Relaxed surfaces of Ba13B66 (P4/mmm)

Miller indices refer to the conventional cell with roughly a = 4.3 Å, c = 52.7 Å. A slab's termination, or an adsorbate's site, needn't be the most stable one. Unless it was free, the lattice is the bulk crystal's, which may come from another functional.

A (001) slab (66 B and 13 Ba atoms), relaxed in r2SCAN+rVV10 with the first 68 atoms held:
79
Lattice="4.2605 0 0 0 4.2605 0 0 0 65.4615" pbc="T T F"
B 2.13 2.13 12.921
B 2.13 0.875 14.175
B 0.875 2.13 14.175
B 3.386 2.13 14.175
B 2.13 3.386 14.175
B 2.13 2.13 15.43
Ba 0 0 16.322
B 2.13 2.13 17.179
B 2.13 0.875 18.434
B 0.875 2.13 18.434
B 3.385 2.13 18.434
B 2.13 3.385 18.434
B 2.13 2.13 19.689
Ba 0 0 20.572
B 2.13 2.13 21.439
B 2.13 0.875 22.694
B 0.875 2.13 22.694
B 3.385 2.13 22.694
B 2.13 3.385 22.694
B 2.13 2.13 23.948
Ba 0 0 24.827
B 2.13 2.13 25.699
B 2.13 0.875 26.954
B 0.875 2.13 26.954
B 3.385 2.13 26.954
B 2.13 3.385 26.954
B 2.13 2.13 28.208
Ba 0 0 29.085
B 2.13 2.13 29.959
B 2.13 0.875 31.214
B 0.875 2.13 31.214
B 3.385 2.13 31.214
B 2.13 3.385 31.214
B 2.13 2.13 32.469
Ba 0 0 33.343
B 2.13 2.13 34.219
B 2.13 0.875 35.474
B 0.875 2.13 35.474
B 3.385 2.13 35.474
B 2.13 3.385 35.474
B 2.13 2.13 36.729
Ba 0 0 37.6
B 2.13 2.13 38.479
B 2.13 0.875 39.734
B 0.875 2.13 39.734
B 3.385 2.13 39.734
B 2.13 3.385 39.734
B 2.13 2.13 40.989
Ba 0 0 41.855
B 2.13 2.13 42.739
B 2.13 0.875 43.994
B 0.875 2.13 43.994
B 3.385 2.13 43.994
B 2.13 3.385 43.994
B 2.13 2.13 45.249
Ba 0 0 46.106
B 2.13 2.13 46.998
B 2.13 0.875 48.253
B 0.875 2.13 48.253
B 3.386 2.13 48.253
B 2.13 3.386 48.253
B 2.13 2.13 49.507
Ba 0 0 50.353
B 2.13 2.13 51.26
B 2.13 0.877 52.521
B 0.877 2.13 52.521
B 3.384 2.13 52.521
B 2.13 3.384 52.521
Ba 0 0 7.811
B 2.13 2.13 8.638
B 2.13 0.876 9.903
B 0.876 2.13 9.903
B 3.385 2.13 9.903
B 2.13 3.385 9.903
B 2.13 2.13 11.165
Ba 0 0 12.058
B 2.13 2.13 53.799
Ba 0 0 54.497
Ba 2.13 2.13 57.317

A (100) slab (198 B and 39 Ba atoms), relaxed in r2SCAN+rVV10 with the first 79 atoms held:
237
Lattice="4.2605 0 0 0 52.6954 0 0 0 27.7068" pbc="T T F"
Ba 0 2.129 12.16
Ba 0 6.387 12.16
Ba 0 10.641 12.16
Ba 0 14.892 12.16
Ba 0 19.139 12.16
Ba 0 23.314 12.16
Ba 0 29.382 12.16
Ba 0 33.557 12.16
Ba 0 37.803 12.16
Ba 0 42.054 12.16
Ba 0 46.309 12.16
Ba 0 50.566 12.16
B 2.13 0 13.036
B 2.13 4.26 13.036
B 2.13 8.52 13.036
B 2.13 12.78 13.036
B 2.13 17.039 13.035
B 2.13 21.307 13.037
B 2.13 31.388 13.037
B 2.13 35.656 13.035
B 2.13 39.915 13.036
B 2.13 44.175 13.036
B 2.13 48.435 13.036
B 0.875 0 14.291
B 3.385 0 14.291
B 2.13 1.255 14.291
B 2.13 3.005 14.291
B 0.875 4.26 14.291
B 3.385 4.26 14.291
B 2.13 5.515 14.291
B 2.13 7.265 14.291
B 0.875 8.52 14.291
B 3.385 8.52 14.291
B 2.13 9.775 14.291
B 2.13 11.525 14.291
B 0.875 12.78 14.291
B 3.385 12.78 14.291
B 2.13 14.035 14.291
B 2.13 15.784 14.291
B 0.875 17.039 14.291
B 3.386 17.039 14.291
B 2.13 18.293 14.291
B 2.13 20.046 14.291
B 0.877 21.307 14.291
B 3.384 21.307 14.291
B 2.13 22.582 14.291
Ba 2.13 26.348 14.291
B 2.13 30.114 14.291
B 0.877 31.388 14.291
B 3.384 31.388 14.291
B 2.13 32.65 14.291
B 2.13 34.402 14.291
B 0.875 35.656 14.291
B 3.386 35.656 14.291
B 2.13 36.911 14.291
B 2.13 38.661 14.291
B 0.875 39.915 14.291
B 3.385 39.915 14.291
B 2.13 41.17 14.291
B 2.13 42.92 14.291
B 0.875 44.175 14.291
B 3.385 44.175 14.291
B 2.13 45.43 14.291
B 2.13 47.18 14.291
B 0.875 48.435 14.291
B 3.385 48.435 14.291
B 2.13 49.69 14.291
B 2.13 51.441 14.291
B 2.13 0 15.546
B 2.13 4.26 15.546
B 2.13 8.52 15.546
B 2.13 12.78 15.546
B 2.13 17.039 15.546
B 2.13 21.307 15.544
B 2.13 31.388 15.544
B 2.13 35.656 15.546
B 2.13 39.915 15.546
B 2.13 44.175 15.546
B 2.13 48.435 15.546
Ba 0 2.128 7.921
Ba 0 6.381 7.921
Ba 0 10.627 7.922
Ba 0 14.858 7.923
Ba 0 19.065 7.928
Ba 0 23.159 7.885
Ba 0 29.537 7.885
Ba 0 33.63 7.928
Ba 0 37.838 7.923
Ba 0 42.069 7.922
Ba 0 46.314 7.921
Ba 0 50.568 7.921
B 2.13 12.77 8.75
B 2.13 17.023 8.75
B 2.13 21.275 8.749
B 2.13 31.421 8.749
B 2.13 35.673 8.75
B 2.13 39.925 8.75
B 2.13 0 8.751
B 2.13 4.257 8.751
B 2.13 8.514 8.75
B 2.13 44.181 8.75
B 2.13 48.438 8.751
B 0.876 0 10.02
B 3.384 0 10.02
B 2.13 1.253 10.02
B 2.13 3.004 10.02
B 0.876 4.258 10.02
B 3.384 4.258 10.02
B 2.13 5.511 10.02
B 2.13 7.262 10.02
B 0.876 8.515 10.02
B 3.384 8.515 10.02
B 2.13 9.768 10.019
B 2.13 11.517 10.019
B 0.876 12.77 10.02
B 3.384 12.77 10.02
B 2.13 14.023 10.02
B 2.13 15.77 10.02
B 0.876 17.02 10.02
B 3.385 17.02 10.02
B 2.13 18.273 10.021
B 2.13 20.021 10.009
B 0.877 21.278 10.015
B 3.384 21.278 10.015
B 2.13 22.557 9.984
Ba 2.13 26.348 9.983
B 2.13 30.139 9.984
B 0.877 31.417 10.015
B 3.384 31.417 10.015
B 2.13 32.674 10.009
B 2.13 34.423 10.021
B 0.876 35.675 10.02
B 3.385 35.675 10.02
B 2.13 36.926 10.02
B 2.13 38.673 10.02
B 0.876 39.925 10.02
B 3.384 39.925 10.02
B 2.13 41.178 10.019
B 2.13 42.928 10.019
B 0.876 44.181 10.02
B 3.384 44.181 10.02
B 2.13 45.434 10.02
B 2.13 47.184 10.02
B 0.876 48.438 10.02
B 3.384 48.438 10.02
B 2.13 49.691 10.02
B 2.13 51.442 10.02
B 2.13 0 11.281
B 2.13 4.258 11.281
B 2.13 8.516 11.281
B 2.13 12.772 11.281
B 2.13 17.027 11.282
B 2.13 21.302 11.269
B 2.13 31.393 11.269
B 2.13 35.669 11.282
B 2.13 39.923 11.281
B 2.13 44.18 11.281
B 2.13 48.437 11.281
Ba 0 2.132 16.411
Ba 0 6.396 16.411
Ba 0 10.662 16.412
Ba 0 14.932 16.418
Ba 0 19.207 16.425
Ba 0 23.442 16.394
Ba 0 29.253 16.394
Ba 0 33.489 16.425
Ba 0 37.764 16.418
Ba 0 42.034 16.412
Ba 0 46.299 16.411
Ba 0 50.563 16.411
B 2.13 0 17.315
B 2.13 4.267 17.315
B 2.13 8.537 17.315
B 2.13 12.813 17.316
B 2.13 17.108 17.324
B 2.13 21.392 17.291
B 2.13 31.303 17.291
B 2.13 35.587 17.324
B 2.13 39.882 17.316
B 2.13 44.158 17.315
B 2.13 48.428 17.315
B 2.13 22.815 18.396
B 2.13 29.881 18.396
B 0.83 0 18.495
B 3.431 0 18.495
B 2.13 1.302 18.496
B 2.13 2.966 18.497
B 0.83 4.267 18.494
B 3.431 4.267 18.494
B 2.13 5.571 18.495
B 2.13 7.235 18.498
B 0.83 8.538 18.494
B 3.431 8.538 18.494
B 2.13 9.843 18.494
B 2.13 11.511 18.502
B 0.83 12.815 18.495
B 3.431 12.815 18.495
B 2.13 14.125 18.495
B 2.13 15.801 18.512
B 0.829 17.108 18.501
B 3.431 17.108 18.501
B 2.13 18.43 18.515
B 2.13 20.127 18.513
B 0.828 21.425 18.453
B 3.432 21.425 18.453
B 0.828 31.271 18.453
B 3.432 31.271 18.453
B 2.13 32.568 18.513
B 2.13 34.265 18.515
B 0.829 35.588 18.501
B 3.431 35.588 18.501
B 2.13 36.894 18.512
B 2.13 38.571 18.495
B 0.83 39.88 18.495
B 3.431 39.88 18.495
B 2.13 41.184 18.502
B 2.13 42.852 18.494
B 0.83 44.157 18.494
B 3.431 44.157 18.494
B 2.13 45.46 18.498
B 2.13 47.125 18.495
B 0.83 48.428 18.494
B 3.431 48.428 18.494
B 2.13 49.73 18.497
B 2.13 51.393 18.496
Ba 2.13 26.348 18.894
B 2.13 21.527 19.404
B 2.13 31.168 19.404
B 2.13 0 19.469
B 2.13 4.268 19.469
B 2.13 8.54 19.469
B 2.13 12.819 19.469
B 2.13 17.112 19.475
B 2.13 35.584 19.475
B 2.13 39.876 19.469
B 2.13 44.155 19.469
B 2.13 48.427 19.469

A (113) slab (264 B and 52 Ba atoms), relaxed in r2SCAN+rVV10:
316
Lattice="6.0253 0 0 3.0126 53.4648 0 0 0 27.5454" pbc="T T F"
Ba 6.025 29.654 6.815
Ba 3.013 18.241 8.125
Ba 6.025 1.033 8.221
B 0.775 11.855 8.162
B 5.25 11.855 8.162
B 6.025 17.615 8.194
B 5.25 48.025 8.243
B 6.801 48.025 8.243
B 3.013 0.357 8.299
B 2.261 30.676 8.3
B 3.764 30.676 8.3
Ba 6.025 37.22 8.321
B 3.013 36.526 8.371
B 2.213 7.424 8.46
B 3.813 7.424 8.46
B 6.025 19.238 8.492
B 3.813 43.595 8.541
B 8.238 43.595 8.541
B 3.013 1.959 8.6
B 6.025 21.489 8.736
B 3.013 38.14 8.67
Ba 3.013 22.321 8.786
Ba 6.025 5.26 8.888
B 5.214 16.35 8.855
B 6.837 16.35 8.855
B 3.013 4.335 9.02
B 3.013 6.024 9.045
B 2.132 11.716 9.016
B 3.893 11.716 9.016
B 2.207 35.246 9.028
B 3.818 35.246 9.028
Ba 6.025 41.43 8.969
B 5.226 52.526 8.951
B 6.825 52.526 8.951
B 3.013 40.507 9.102
B 3.013 42.194 9.128
B 3.893 47.886 9.095
B 8.158 47.886 9.095
B 5.137 30.607 9.259
B 6.914 30.607 9.259
B 3.013 8.596 9.437
B 5.079 20.3 9.396
B 6.972 20.3 9.396
B 2.1 3.045 9.529
B 3.925 3.045 9.529
Ba 6.025 9.331 9.487
B 3.013 44.767 9.519
B 3.929 39.216 9.606
B 8.122 39.216 9.606
Ba 6.025 45.5 9.567
B 3.013 10.31 9.719
B 2.133 15.959 9.844
B 3.893 15.959 9.844
Ba 3.013 28.333 9.827
B 3.013 46.481 9.799
B 6.025 29.207 9.88
B 3.886 52.144 9.916
B 8.164 52.144 9.916
B 5.149 34.847 10.002
B 6.901 34.847 10.002
B 3.013 12.818 10.146
B 2.163 7.155 10.216
B 3.863 7.155 10.216
B 3.013 48.991 10.22
Ba 6.025 13.788 10.266
B 6.025 31.708 10.34
B 3.863 43.327 10.298
B 8.188 43.327 10.298
Ba 6.025 49.963 10.347
Ba 3.013 32.671 10.384
B 3.013 14.541 10.477
B 3.013 50.716 10.543
B 2.141 20.107 10.607
B 3.884 20.107 10.607
B 6.025 33.432 10.648
B 0.877 2.807 10.717
B 5.148 2.807 10.717
B 2.112 11.416 10.784
B 3.913 11.416 10.784
B 5.148 38.98 10.799
B 6.903 38.98 10.799
B 3.913 47.589 10.864
B 8.138 47.589 10.864
B 3.013 17.02 10.977
B 5.139 30.285 10.995
B 6.912 30.285 10.995
B 6.025 35.899 11.141
B 3.013 53.194 11.057
Ba 6.025 17.898 11.241
B 3.013 18.734 11.31
Ba 3.013 0.625 11.352
B 6.025 1.425 11.398
B 0.881 6.974 11.37
B 5.145 6.974 11.37
Ba 3.013 36.802 11.428
B 6.025 37.598 11.478
B 5.145 43.145 11.451
B 6.906 43.145 11.451
B 2.122 15.62 11.594
B 3.903 15.62 11.594
B 3.013 21.249 11.684
B 3.905 51.796 11.667
B 8.145 51.796 11.667
B 6.025 3.897 11.805
Ba 6.025 21.986 11.759
B 5.131 34.503 11.755
B 6.919 34.503 11.755
B 6.025 40.068 11.888
Ba 3.013 4.739 11.976
B 0.888 11.209 11.992
B 5.137 11.209 11.992
B 6.025 5.604 12.057
Ba 3.013 24.984 12.123
Ba 3.013 40.91 12.053
B 6.025 41.775 12.139
B 5.137 47.38 12.072
B 6.913 47.38 12.072
B 2.126 30.062 12.199
B 3.9 30.062 12.199
B 6.025 8.091 12.419
B 2.118 19.855 12.366
B 3.907 19.855 12.366
B 0.893 2.516 12.477
B 5.133 2.516 12.477
B 6.025 44.262 12.499
Ba 3.013 8.969 12.554
B 5.132 38.687 12.558
B 6.918 38.687 12.558
Ba 3.013 45.141 12.634
B 6.025 9.819 12.664
Ba 6.025 27.905 12.734
B 6.025 45.99 12.744
B 0.889 15.422 12.819
B 5.136 15.422 12.819
B 3.013 28.644 12.855
B 5.136 51.591 12.899
B 6.914 51.591 12.899
B 2.125 34.291 12.979
B 3.901 34.291 12.979
B 0.887 6.711 13.12
B 5.138 6.711 13.12
B 6.025 12.299 13.088
B 5.138 42.882 13.201
B 6.912 42.882 13.201
B 6.025 48.469 13.167
Ba 3.013 13.163 13.261
B 3.013 31.154 13.28
Ba 3.013 49.342 13.341
B 6.025 14.026 13.445
Ba 6.025 32.057 13.444
B 6.025 50.193 13.525
B 5.14 19.646 13.601
B 6.91 19.646 13.601
B 3.013 32.894 13.615
B 2.122 2.314 13.72
B 3.903 2.314 13.72
B 0.89 10.906 13.746
B 5.135 10.906 13.746
B 3.903 38.485 13.799
B 8.148 38.485 13.799
B 5.135 47.077 13.826
B 6.916 47.077 13.826
B 6.025 16.497 13.931
B 2.128 29.744 13.944
B 3.898 29.744 13.944
B 6.025 52.663 14.02
Ba 3.013 17.334 14.101
B 3.013 35.365 14.1
Ba 6.025 0.049 14.204
B 2.125 6.509 14.344
B 3.9 6.509 14.344
B 6.025 18.237 14.266
Ba 6.025 36.228 14.284
B 3.013 0.922 14.378
B 3.9 42.68 14.425
B 8.151 42.68 14.425
B 3.013 37.092 14.457
B 0.888 15.099 14.566
B 5.137 15.099 14.566
B 5.136 51.264 14.646
B 6.914 51.264 14.646
B 6.025 20.747 14.69
B 2.123 33.969 14.726
B 3.902 33.969 14.726
B 3.013 3.401 14.801
Ba 3.013 21.486 14.812
Ba 6.025 4.25 14.911
B 3.013 39.572 14.881
B 3.013 5.128 15.046
B 2.12 10.703 14.987
B 3.905 10.703 14.987
Ba 6.025 40.422 14.992
B 3.013 41.3 15.127
B 3.905 46.875 15.068
B 8.145 46.875 15.068
B 5.131 29.535 15.179
B 6.92 29.535 15.179
B 5.138 19.329 15.347
B 6.912 19.329 15.347
B 3.013 7.616 15.406
Ba 6.025 24.407 15.422
B 2.124 2.011 15.473
B 3.901 2.011 15.473
Ba 6.025 8.48 15.492
B 3.013 43.787 15.488
B 3.901 38.182 15.553
B 8.15 38.182 15.553
Ba 6.025 44.651 15.57
B 3.013 9.323 15.657
B 3.013 45.494 15.741
B 2.119 14.888 15.79
B 3.907 14.888 15.79
Ba 3.013 27.405 15.787
B 6.025 28.142 15.861
B 3.905 51.059 15.879
B 8.145 51.059 15.879
B 5.134 33.77 15.952
B 6.916 33.77 15.952
B 2.132 6.246 16.094
B 3.893 6.246 16.094
B 3.013 11.793 16.067
Ba 6.025 12.589 16.117
B 3.013 47.966 16.148
B 6.025 30.657 16.236
B 3.893 42.416 16.175
B 8.157 42.416 16.175
Ba 6.025 48.766 16.193
Ba 3.013 31.493 16.305
B 3.013 13.492 16.405
B 3.013 49.661 16.488
B 2.126 19.106 16.551
B 3.899 19.106 16.551
B 6.025 32.371 16.568
B 0.9 1.802 16.681
B 5.125 1.802 16.681
B 2.135 10.411 16.747
B 3.89 10.411 16.747
B 5.125 37.974 16.761
B 6.926 37.974 16.761
B 3.89 46.584 16.828
B 8.161 46.584 16.828
B 3.013 15.958 16.897
B 5.154 29.283 16.939
B 6.897 29.283 16.939
B 3.013 52.139 17.002
B 6.025 34.849 17.069
B 0.85 6.064 17.248
B 5.175 6.064 17.248
Ba 6.025 16.72 17.162
B 3.013 17.683 17.205
Ba 6.025 52.893 17.198
B 6.025 0.4 17.325
Ba 3.013 35.603 17.279
B 5.175 42.236 17.329
B 6.875 42.236 17.329
B 6.025 36.573 17.4
B 2.136 14.544 17.544
B 3.889 14.544 17.544
B 3.886 50.711 17.629
B 8.164 50.711 17.629
B 6.025 2.91 17.747
B 3.013 20.184 17.666
Ba 6.025 21.057 17.718
B 5.145 33.432 17.702
B 6.905 33.432 17.702
B 6.025 39.081 17.827
B 0.916 10.175 17.94
B 5.109 10.175 17.94
Ba 3.013 3.89 17.978
B 6.025 4.623 18.026
B 5.112 46.345 18.016
B 6.938 46.345 18.016
B 2.066 29.091 18.15
B 3.959 29.091 18.15
Ba 3.013 40.06 18.058
B 6.025 40.795 18.109
B 2.124 18.784 18.286
B 3.901 18.784 18.286
B 6.025 7.196 18.418
B 6.025 8.884 18.444
B 0.88 1.505 18.45
B 5.145 1.505 18.45
B 0.806 14.145 18.517
B 5.22 14.145 18.517
B 5.145 37.674 18.529
B 6.906 37.674 18.529
B 6.025 43.367 18.5
B 6.025 45.055 18.526
Ba 3.013 7.96 18.576
B 5.226 50.33 18.594
B 6.825 50.33 18.594
B 2.201 33.041 18.69
B 3.824 33.041 18.69
Ba 3.013 44.131 18.657
Ba 6.025 27.07 18.759
B 3.013 27.902 18.809
B 6.025 11.25 18.875
B 6.025 47.432 18.946
B 0.8 5.796 19.004
B 5.225 5.796 19.004
B 3.013 30.153 19.053
B 5.225 41.967 19.086
B 6.825 41.967 19.086
Ba 3.013 12.171 19.224
B 6.025 12.864 19.175
B 5.274 18.715 19.245
B 6.777 18.715 19.245
B 6.025 49.034 19.247
B 2.237 1.366 19.303
B 3.788 1.366 19.303
Ba 3.013 48.358 19.324
Ba 6.025 31.15 19.421
B 3.013 31.775 19.352
B 2.237 37.536 19.383
B 3.788 37.536 19.383
Ba 3.013 19.737 20.731

A (101) slab (198 B and 39 Ba atoms), relaxed in r2SCAN+rVV10 with the first 133 atoms held:
237
Lattice="4.2605 0 0 0 52.8673 0 0 0 31.2621" pbc="T T F"
B 2.13 2.481 12.144
Ba 0 28.943 12.147
B 2.13 39.513 12.123
B 0.875 3.731 12.245
B 3.385 3.731 12.245
B 2.13 4.982 12.347
B 2.13 20.824 12.37
B 2.13 6.727 12.488
Ba 0 33.104 12.483
B 2.13 43.759 12.466
B 0.875 7.977 12.589
B 3.385 7.977 12.589
B 2.13 9.228 12.69
B 2.13 10.972 12.831
Ba 0 37.337 12.825
B 2.13 48.005 12.81
B 0.875 12.223 12.932
B 3.385 12.223 12.932
B 2.13 13.474 13.033
B 2.13 15.218 13.174
B 2.13 30.872 13.182
Ba 0 41.574 13.168
B 2.13 52.251 13.153
B 0.875 16.469 13.275
B 3.386 16.469 13.275
B 2.13 17.719 13.376
B 2.13 3.63 13.496
B 2.13 19.466 13.518
B 2.13 35.126 13.524
Ba 0 45.815 13.511
B 0.877 20.723 13.619
B 3.384 20.723 13.619
B 2.13 21.993 13.722
B 2.13 7.876 13.84
B 2.13 39.372 13.868
Ba 0 50.058 13.854
Ba 2.13 25.747 14.025
Ba 0 1.435 14.197
B 2.13 12.122 14.183
B 2.13 43.618 14.211
B 2.13 29.501 14.329
B 0.877 30.771 14.432
B 3.384 30.771 14.432
Ba 0 5.679 14.54
B 2.13 16.368 14.527
B 2.13 32.028 14.533
B 2.13 47.864 14.555
B 2.13 33.775 14.675
B 0.875 35.025 14.776
B 3.386 35.025 14.776
Ba 0 9.92 14.883
B 2.13 20.622 14.869
B 2.13 36.276 14.877
B 2.13 52.11 14.898
B 2.13 38.02 15.018
B 0.875 39.271 15.119
B 3.385 39.271 15.119
B 2.13 3.489 15.241
Ba 0 14.157 15.226
B 2.13 40.521 15.22
B 2.13 42.266 15.361
B 0.875 43.516 15.462
B 3.385 43.516 15.462
B 2.13 7.735 15.584
Ba 0 18.39 15.568
B 2.13 44.767 15.563
B 2.13 30.67 15.681
B 2.13 46.512 15.704
B 0.875 47.763 15.805
B 3.385 47.763 15.805
B 2.13 11.981 15.928
Ba 0 22.551 15.904
B 2.13 49.013 15.907
B 2.13 34.924 16.027
B 2.13 50.758 16.048
B 0.875 52.009 16.149
B 3.385 52.009 16.149
B 2.13 0.392 16.25
B 2.13 16.227 16.271
B 2.13 2.137 16.391
Ba 0 28.599 16.393
B 2.13 39.169 16.37
B 0.875 3.388 16.492
B 3.385 3.388 16.492
B 2.13 4.639 16.593
B 2.13 20.481 16.616
B 2.13 6.383 16.734
Ba 0 32.761 16.73
B 2.13 43.415 16.713
B 0.875 7.634 16.835
B 3.385 7.634 16.835
B 2.13 8.885 16.937
B 2.13 10.629 17.078
Ba 0 36.994 17.072
B 2.13 47.661 17.056
B 0.875 11.88 17.179
B 3.385 11.88 17.179
B 2.13 13.131 17.28
B 2.13 14.875 17.421
B 2.13 30.529 17.429
Ba 0 41.23 17.415
B 2.13 51.908 17.4
B 0.875 16.125 17.522
B 3.386 16.125 17.522
B 2.13 17.375 17.623
B 2.13 3.287 17.743
B 2.13 19.122 17.764
B 2.13 34.783 17.771
Ba 0 45.472 17.757
B 0.877 20.38 17.866
B 3.384 20.38 17.866
B 2.13 21.65 17.969
B 2.13 7.533 18.086
B 2.13 39.028 18.114
Ba 0 49.715 18.101
Ba 2.13 25.404 18.272
Ba 0 1.092 18.444
B 2.13 11.779 18.43
B 2.13 43.274 18.458
B 2.13 29.157 18.576
B 0.877 30.428 18.678
B 3.384 30.428 18.678
Ba 0 5.336 18.787
B 2.13 16.024 18.773
B 2.13 31.685 18.78
B 2.13 47.52 18.801
B 2.13 33.432 18.921
B 0.875 34.682 19.022
B 3.386 34.682 19.022
Ba 0 9.577 19.13
B 2.13 20.279 19.115
B 2.13 35.933 19.123
B 2.13 51.767 19.144
Ba 0 29.626 7.805
Ba 0 33.555 8.282
Ba 0 37.723 8.608
B 2.13 31.28 8.923
Ba 0 41.932 8.947
B 2.13 35.495 9.26
Ba 0 46.162 9.289
Ba 2.13 26.552 9.514
B 2.13 39.727 9.599
Ba 0 50.402 9.631
B 2.13 43.967 9.943
Ba 0 1.779 9.977
B 2.13 29.88 10.021
B 0.875 31.158 10.177
B 3.385 31.158 10.177
Ba 0 6.019 10.322
B 2.13 32.414 10.278
B 2.13 48.21 10.286
B 2.13 34.147 10.428
B 0.875 35.395 10.525
B 3.385 35.395 10.525
B 2.13 36.64 10.626
B 2.13 52.457 10.63
Ba 0 10.255 10.665
B 2.13 38.377 10.763
B 0.876 39.625 10.865
B 3.384 39.625 10.865
B 2.13 3.834 10.98
Ba 0 14.48 11.007
B 2.13 40.872 10.967
B 2.13 42.615 11.107
B 0.876 43.865 11.208
B 3.384 43.865 11.208
B 2.13 8.08 11.322
B 2.13 45.113 11.31
Ba 0 18.688 11.356
B 2.13 31.023 11.419
B 2.13 46.859 11.45
Ba 0 22.765 11.646
B 0.876 48.108 11.552
B 3.384 48.108 11.552
B 2.13 12.326 11.665
B 2.13 49.357 11.652
B 2.13 35.285 11.783
B 2.13 51.104 11.794
B 0.876 52.354 11.895
B 3.384 52.354 11.895
B 2.13 0.735 11.999
B 2.13 16.572 12.008
B 2.13 37.618 19.212
B 0.831 38.929 19.297
B 3.43 38.929 19.297
B 2.13 40.224 19.403
B 2.13 3.146 19.509
Ba 0 13.842 19.473
B 2.13 41.882 19.536
B 0.831 43.18 19.641
B 3.43 43.18 19.641
B 2.13 30.308 19.675
B 2.13 44.474 19.745
Ba 0 18.095 19.826
B 2.13 7.392 19.853
B 2.13 46.13 19.88
B 2.13 34.601 20.023
B 0.831 47.426 19.984
B 3.43 47.426 19.984
B 2.13 48.72 20.088
B 2.13 11.645 20.194
B 2.13 50.375 20.222
Ba 0 22.335 20.289
B 2.13 38.851 20.268
B 0.831 51.671 20.328
B 3.43 51.671 20.328
B 2.13 0.098 20.435
B 2.13 15.91 20.548
B 2.13 1.753 20.578
B 2.13 43.099 20.612
B 0.83 3.048 20.686
B 3.43 3.048 20.686
B 2.13 4.345 20.793
B 2.13 20.118 20.838
B 2.13 6.001 20.928
B 0.83 7.296 21.031
B 3.43 7.296 21.031
B 2.13 47.346 20.956
B 2.13 8.595 21.136
B 2.13 10.253 21.268
B 2.13 51.59 21.3
B 0.83 11.549 21.371
B 3.431 11.549 21.371
B 2.13 12.85 21.476
B 2.13 14.511 21.616
B 2.13 2.968 21.658
B 0.83 15.807 21.723
B 3.431 15.807 21.723
B 2.13 17.115 21.856
B 2.13 7.22 22.003
B 2.13 18.792 21.96
B 0.832 20.075 22.014
B 3.428 20.075 22.014
B 2.13 21.434 22.027
B 2.13 11.474 22.342
B 2.13 15.726 22.695
B 2.13 20.121 22.976
